Computed properties of LuSc3S3O4 (Amm2)

LuSc3S3O4 was built from Y4S3O4 (Amm2; itself a constructed crystal) by replacing Y by Lu, then replacing 75% of the Lu by Sc in an ordered pattern.

Our DFT code relaxed the cell in HSE06, with our DFT code's soft PAW datasets, plane waves to 420 eV, Gaussian smearing of 0.02 eV, and energies, forces and stresses corrected to twice the k-points along each axis by r2SCAN's change. A copy was also relaxed with r2SCAN (our DFT code) and the machine-learned potential MACE-MPA-0+D3(BJ).

Computing times, on virtual CPUs of a shared AMD EPYC server
Method | k-points | One run
HSE06 (our DFT code) | 2×4×4 | 83 s on 1 CPU
r2SCAN (our DFT code) | 3×7×7 | 61 s on 1 CPU
mBJ (VASP) | 3×7×7 | not given
mTASK (VASP) | 3×7×7 | not given
MACE-MPA-0+D3(BJ) | n/a | under 1 s on 1 CPU
One run is the wall time to compute the 11-atom cell from scratch, at fixed geometry with those k-points, plus any analysis of its bands, orbitals and charges, which differs between methods. Semilocal runs correct the energies, forces and stresses of HSE06 (our DFT code) for a coarse k-mesh, and a single run's time leaves them out.

A machine-learned potential finds that this structure, once disturbed, distorts and gains at least 24 meV per atom. The formation energy's elemental references include the S8 molecule. The HSE06 k-mesh is coarse, which can put its gap about 0.05 eV off.

{"space_group": "Amm2 (No. 38)", "abc_angstrom": [7.813, 3.564, 11.527], "angles": [90, 90, 90], "sites": [["O", "2a", 0, 0, 0.5992], ["O", "2b", 0.5, 0, 0.6195], ["O", "4c", 0.2512, 0, 0.0862], ["S", "2a", 0, 0, 0.3154], ["S", "4c", 0.3646, 0, 0.3505], ["Lu", "2a", 0, 0, 0.9968], ["Sc", "2b", 0.5, 0, 0.0234], ["Sc", "4c", 0.2386, 0, 0.6816]]}

Method | Band gap (eV) | Formation energy (eV/atom) | Volume per atom (Å³) | Bulk modulus (GPa)
HSE06 | 2.68 | −2.905 | 14.59 | n/a
r2SCAN | 1.94 | −3.018 | 14.59 | n/a
MACE-MPA-0+D3(BJ) | n/a | −2.974 | 14.34 | 103

In HSE06 the gap is nearly direct.

At 0 K, HSE06 finds no imaginary vibration at the zone centre, though PBEsol in our DFT code finds almost no stiffness against one strain.